Relaxed structures: Fm-3m ScSe(100) on I-42d SiO2(001)

8 cells of ScSe(100) on 5 of SiO2(001), with [010] along [120]; the film is strained by +0.2% and +0.2% in the plane and +0.2% along its normal. The learned potential PET-MAD placed the film on the substrate, for up to three pairs of terminations. DFT then relaxed up to 6 Å on each side of the interface, with the rest of the substrate held and the rest of the film rigid, and the same atoms of each slab alone.

The interface (100 O, 40 Sc, 40 Se and 50 Si atoms), relaxed in r2SCAN+rVV10:
230
Lattice="4.8856 9.7713 0 -9.7713 4.8856 0 0 0 44.8" pbc="T T F"
O -2.706 3.161 6.964
O -7.592 8.046 6.964
O -2.706 8.046 6.964
O 2.179 8.046 6.964
O -2.706 12.932 6.964
Si -7.086 4.274 7.851
Si -2.2 4.274 7.851
Si -7.086 9.159 7.851
Si -2.2 9.159 7.851
Si 2.685 9.16 7.851
O -5.567 4.529 8.266
O -0.682 4.529 8.266
O -5.567 9.415 8.266
O -0.682 9.415 8.266
O 4.204 9.415 8.266
O -7.985 5.303 8.711
O -3.099 5.303 8.711
O 1.787 5.303 8.711
O -3.099 10.188 8.711
O 1.787 10.188 8.711
Si -9.439 5.085 9.39
Si -4.553 5.085 9.39
Si 0.332 5.085 9.39
Si -4.553 9.971 9.39
Si 0.332 9.971 9.39
O -0.257 1.563 10.005
O -5.143 6.449 10.005
O -0.258 6.449 10.005
O -5.143 11.335 10.005
O -0.258 11.335 10.005
O -4.333 3.999 10.565
O 0.553 3.999 10.565
O -4.333 8.884 10.565
O 0.553 8.884 10.565
O -4.333 13.77 10.565
Si -4.828 2.606 11.198
Si 0.057 2.606 11.198
Si -4.828 7.492 11.198
Si 0.057 7.492 11.198
Si -4.828 12.377 11.198
O -3.687 1.95 12.129
O -1.257 2.931 12.066
O -8.572 6.836 12.129
O -3.687 6.836 12.129
O 1.199 6.835 12.129
O -6.142 7.817 12.066
O -1.257 7.817 12.066
O 3.629 7.817 12.066
O -3.687 11.721 12.129
O -1.257 12.702 12.066
Si -2.443 2.443 13.032
Si -7.329 7.329 13.032
Si -2.443 7.329 13.032
Si 2.443 7.329 13.032
Si -2.443 12.214 13.032
O -1.916 1.221 13.944
O -2.97 3.664 13.944
O -6.801 6.107 13.944
O -1.916 6.107 13.944
O 2.97 6.107 13.944
O -7.856 8.55 13.944
O -2.97 8.55 13.944
O 1.916 8.55 13.944
O -1.916 10.993 13.944
O -2.97 13.436 13.944
Si -7.329 4.886 14.856
Si -2.443 4.886 14.856
Si 2.443 4.886 14.856
Si -2.443 9.771 14.856
Si 2.443 9.771 14.856
O -6.107 4.359 15.768
O -1.221 4.359 15.768
O -8.55 5.413 15.768
O -3.664 5.413 15.768
O 1.221 5.413 15.768
O -6.107 9.244 15.768
O -1.221 9.244 15.768
O 3.664 9.244 15.768
O -3.664 10.299 15.768
O 1.221 10.299 15.768
Si 0 0 16.681
Si -4.886 4.886 16.681
Si 0 4.886 16.681
Si -4.886 9.771 16.681
Si 0 9.771 16.681
O -0.527 1.221 17.593
O -4.359 3.664 17.593
O 0.527 3.664 17.593
O -5.413 6.107 17.593
O -0.527 6.107 17.593
O -4.359 8.55 17.593
O 0.527 8.55 17.593
O -5.413 10.993 17.593
O -0.527 10.993 17.593
O -4.359 13.435 17.593
Si -4.886 2.443 18.505
Si 0 2.443 18.505
Si -4.886 7.329 18.505
Si 0 7.329 18.505
Si -4.886 12.214 18.505
O -6.133 3.132 19.244
O -1.294 3.008 19.302
O 1.276 6.794 19.335
O -3.612 11.654 19.328
O -3.703 1.885 19.439
O -3.636 6.807 19.374
O -6.089 7.773 19.495
O -8.604 6.995 19.574
O -1.165 7.711 19.554
O 3.733 7.725 19.55
Si -2.356 12.204 20.167
Si -2.467 2.496 20.277
Si 2.367 7.394 20.349
Si -2.517 7.374 20.378
Si -7.312 7.376 20.479
O -1.57 10.962 20.843
O 1.882 8.788 20.986
O -3.071 3.747 21.118
O -2.995 8.733 21.091
O -1.838 1.373 21.244
O -2.875 13.337 21.177
O -7.006 6.098 21.403
O -7.501 8.617 21.517
O -2.367 6.285 21.561
O 2.533 6.333 21.55
Si -2.217 9.911 21.886
Si 2.562 9.821 22.032
Si -2.403 4.792 22.136
Si -7.17 4.69 22.163
O -0.863 4.36 22.372
Si -7.223 9.897 22.451
O -3.388 10.815 22.552
O -5.684 4.315 22.689
O 3.873 9.131 22.701
O -1.088 9.296 22.841
O 1.442 10.236 23.106
O -5.827 9.967 23.268
O -8.243 4.728 23.379
O -3.22 4.746 23.605
O 1.383 4.962 23.655
Si -4.442 10.672 23.755
Si -0.209 4.334 23.875
Si 0.214 9.396 23.873
Si -4.809 13.954 23.916
O 0.792 7.846 24.011
Si -4.846 4.306 24.096
O -0.204 2.749 24.301
O -4.694 12.244 24.312
O -4.975 2.775 24.724
O -3.764 9.708 24.834
Sc 1.006 6.498 25.287
Sc -2.222 5.457 25.633
Sc -0.62 1.825 25.921
Sc 0.185 11.04 25.953
Sc -4.827 13.021 26.42
Sc -5.558 4.311 26.595
Sc -3.452 9.265 26.64
Se -4.574 6.83 26.736
Se -1.071 7.798 26.664
Se 2.595 9.421 26.695
Se -8.107 5.571 26.761
Se -6.08 10.567 26.76
Se -2.289 11.77 26.846
Se -2.988 3.234 26.885
Se 0.301 4.281 26.928
Sc -7.009 8.053 27.04
Sc -0.969 8.02 29.404
Sc 2.679 9.291 29.422
Se 0.252 10.492 29.42
Se -4.635 12.958 29.411
Se -0.904 1.92 29.52
Sc -3.366 3.161 29.515
Se -5.796 4.382 29.464
Sc -8.193 5.625 29.479
Se -2.156 5.601 29.539
Sc -4.627 6.845 29.458
Se 1.475 6.855 29.499
Se -3.404 9.293 29.47
Sc -5.902 10.476 29.459
Sc -2.161 11.74 29.537
Sc 0.343 4.378 29.55
Se -7.028 8.045 29.612
Sc -0.949 1.951 32.236
Se -3.392 3.173 32.236
Sc -5.835 4.394 32.236
Se 0.272 4.394 32.236
Se -8.278 5.616 32.236
Sc -2.171 5.616 32.236
Se -4.614 6.837 32.236
Sc 1.494 6.837 32.236
Sc -7.056 8.058 32.236
Se -0.949 8.058 32.236
Sc -3.392 9.28 32.236
Se 2.715 9.28 32.236
Se -5.835 10.501 32.236
Sc 0.272 10.501 32.236
Se -2.171 11.723 32.236
Sc -4.614 12.944 32.236
Se -0.951 1.942 34.884
Se -5.836 4.385 34.884
Se -2.172 5.606 34.884
Se 1.492 6.828 34.884
Se -7.058 8.049 34.884
Se -3.393 9.271 34.884
Se 0.271 10.492 34.884
Se -4.615 12.935 34.884
Sc -3.391 3.163 35.024
Sc 0.273 4.384 35.024
Sc -8.277 5.605 35.024
Sc -4.612 6.827 35.024
Sc -0.948 8.048 35.024
Sc 2.716 9.27 35.024
Sc -5.834 10.491 35.024
Sc -2.17 11.712 35.024
Sc -0.946 1.942 37.451
Sc -5.831 4.385 37.451
Sc -2.167 5.607 37.451
Sc 1.497 6.828 37.451
Sc -7.053 8.05 37.451
Sc -3.388 9.271 37.451
Sc 0.276 10.492 37.451
Sc -4.61 12.935 37.451
Se -3.39 3.163 37.804
Se 0.275 4.385 37.804
Se -8.275 5.606 37.804
Se -4.611 6.828 37.804
Se -0.947 8.049 37.804
Se 2.718 9.27 37.804
Se -5.832 10.492 37.804
Se -2.168 11.713 37.804

The strained slab of Fm-3m ScSe(100) alone (40 Sc and 40 Se atoms), relaxed in r2SCAN+rVV10:
80
Lattice="4.8856 9.7713 0 -9.7713 4.8856 0 0 0 25.6" pbc="T T F"
Se -3.393 3.166 7.124
Se 0.271 4.387 7.124
Se -8.279 5.609 7.124
Se -4.615 6.83 7.124
Se -0.951 8.051 7.124
Se 2.714 9.273 7.124
Se -5.836 10.494 7.124
Se -2.172 11.716 7.124
Sc -0.951 1.945 7.571
Sc -5.836 4.387 7.571
Sc -2.172 5.609 7.571
Sc 1.492 6.83 7.571
Sc -7.058 8.052 7.571
Sc -3.393 9.273 7.571
Sc 0.271 10.494 7.571
Sc -4.615 12.937 7.571
Sc -3.394 3.167 9.928
Sc 0.27 4.388 9.928
Sc -8.28 5.609 9.928
Sc -4.615 6.831 9.928
Sc -0.951 8.052 9.928
Sc 2.713 9.274 9.928
Sc -5.837 10.495 9.928
Sc -2.173 11.717 9.928
Se -0.951 1.945 10.158
Se -5.837 4.388 10.158
Se -2.173 5.61 10.158
Se 1.492 6.831 10.158
Se -7.058 8.052 10.158
Se -3.394 9.274 10.158
Se 0.27 10.495 10.158
Se -4.615 12.938 10.158
Sc -0.952 1.95 12.804
Se -3.395 3.172 12.804
Sc -5.837 4.393 12.804
Se 0.27 4.393 12.804
Se -8.28 5.615 12.804
Sc -2.173 5.615 12.804
Se -4.616 6.836 12.804
Sc 1.491 6.836 12.804
Sc -7.059 8.057 12.804
Se -0.952 8.057 12.804
Sc -3.395 9.279 12.804
Se 2.712 9.279 12.804
Se -5.837 10.5 12.804
Sc 0.27 10.5 12.804
Se -2.173 11.722 12.804
Sc -4.616 12.943 12.804
Se -0.953 1.941 15.453
Se -5.839 4.384 15.453
Se -2.174 5.606 15.453
Se 1.49 6.827 15.453
Se -7.06 8.048 15.453
Se -3.396 9.27 15.453
Se 0.268 10.491 15.453
Se -4.617 12.934 15.453
Sc -3.393 3.162 15.593
Sc 0.271 4.383 15.593
Sc -8.279 5.604 15.593
Sc -4.615 6.826 15.593
Sc -0.951 8.047 15.593
Sc 2.714 9.269 15.593
Sc -5.836 10.49 15.593
Sc -2.172 11.711 15.593
Sc -0.948 1.942 18.02
Sc -5.834 4.384 18.02
Sc -2.169 5.606 18.02
Sc 1.495 6.827 18.02
Sc -7.055 8.049 18.02
Sc -3.391 9.27 18.02
Sc 0.273 10.491 18.02
Sc -4.612 12.934 18.02
Se -3.392 3.162 18.373
Se 0.272 4.384 18.373
Se -8.278 5.605 18.373
Se -4.613 6.827 18.373
Se -0.949 8.048 18.373
Se 2.715 9.27 18.373
Se -5.835 10.491 18.373
Se -2.171 11.712 18.373
